Relaxed crystal structures

Ru2MnGe (Fm-3m), relaxed in r2SCAN:
{"group": "Fm-3m", "cell": {"a": 5.971}, "sites": [["Ru", "8c", 0.25, 0.25, 0.25], ["Mn", "4a", 0, 0, 0], ["Ge", "4b", 0.5, 0.5, 0.5]]}

Mn2RuRh (Fm-3m), relaxed in r2SCAN:
{"group": "Fm-3m", "cell": {"a": 6.019}, "sites": [["Mn", "8c", 0.25, 0.25, 0.25], ["Ru", "4a", 0, 0, 0], ["Rh", "4b", 0.5, 0.5, 0.5]]}

Ru2MnSi (Fm-3m), relaxed in r2SCAN:
{"group": "Fm-3m", "cell": {"a": 5.883}, "sites": [["Ru", "8c", 0.25, 0.25, 0.25], ["Mn", "4a", 0, 0, 0], ["Si", "4b", 0.5, 0.5, 0.5]]}

Os2MnSi (Fm-3m), relaxed in r2SCAN:
{"group": "Fm-3m", "cell": {"a": 5.912}, "sites": [["Os", "8c", 0.25, 0.25, 0.25], ["Mn", "4a", 0, 0, 0], ["Si", "4b", 0.5, 0.5, 0.5]]}

Mn2RuOs (Fm-3m), relaxed in r2SCAN:
{"group": "Fm-3m", "cell": {"a": 5.988}, "sites": [["Mn", "8c", 0.25, 0.25, 0.25], ["Ru", "4a", 0, 0, 0], ["Os", "4b", 0.5, 0.5, 0.5]]}

Mn2RhIr (I4/mmm), relaxed in r2SCAN:
{"group": "I4/mmm", "cell": {"a": 3.886, "c": 7.179}, "sites": [["Mn", "4d", 0, 0.5, 0.25], ["Rh", "2a", 0, 0, 0], ["Ir", "2b", 0, 0, 0.5]]}

Ru2MnSn (Fm-3m), relaxed in r2SCAN:
{"group": "Fm-3m", "cell": {"a": 6.206}, "sites": [["Ru", "8c", 0.25, 0.25, 0.25], ["Mn", "4a", 0, 0, 0], ["Sn", "4b", 0.5, 0.5, 0.5]]}

ZrMnRu2 (Fm-3m), relaxed in r2SCAN:
{"group": "Fm-3m", "cell": {"a": 6.285}, "sites": [["Ru", "8c", 0.25, 0.25, 0.25], ["Mn", "4a", 0, 0, 0], ["Zr", "4b", 0.5, 0.5, 0.5]]}

Ru2MnIn (Fm-3m), relaxed in r2SCAN:
{"group": "Fm-3m", "cell": {"a": 6.201}, "sites": [["Ru", "8c", 0.25, 0.25, 0.25], ["Mn", "4a", 0, 0, 0], ["In", "4b", 0.5, 0.5, 0.5]]}

MgMnIr2 (Fm-3m), relaxed in r2SCAN:
{"group": "Fm-3m", "cell": {"a": 6.092}, "sites": [["Ir", "8c", 0.25, 0.25, 0.25], ["Mn", "4a", 0, 0, 0], ["Mg", "4b", 0.5, 0.5, 0.5]]}

MnIr2Zn (Fm-3m), relaxed in r2SCAN:
{"group": "Fm-3m", "cell": {"a": 6.012}, "sites": [["Ir", "8c", 0.25, 0.25, 0.25], ["Mn", "4a", 0, 0, 0], ["Zn", "4b", 0.5, 0.5, 0.5]]}

MgMnRh2 (Fm-3m), relaxed in r2SCAN:
{"group": "Fm-3m", "cell": {"a": 6.103}, "sites": [["Rh", "8c", 0.25, 0.25, 0.25], ["Mn", "4a", 0, 0, 0], ["Mg", "4b", 0.5, 0.5, 0.5]]}

MgMnRh2 (P4/mmm), relaxed in r2SCAN:
{"group": "P4/mmm", "cell": {"a": 3.051, "c": 6.135}, "sites": [["Mn", "1a", 0, 0, 0], ["Mg", "1b", 0, 0, 0.5], ["Rh", "2h", 0.5, 0.5, 0.2401]]}

MgMnRh2 (P4/mmm), relaxed in r2SCAN:
{"group": "P4/mmm", "cell": {"a": 4.312, "c": 3.054}, "sites": [["Mn", "1a", 0, 0, 0], ["Mg", "1c", 0.5, 0.5, 0], ["Rh", "2e", 0, 0.5, 0.5]]}
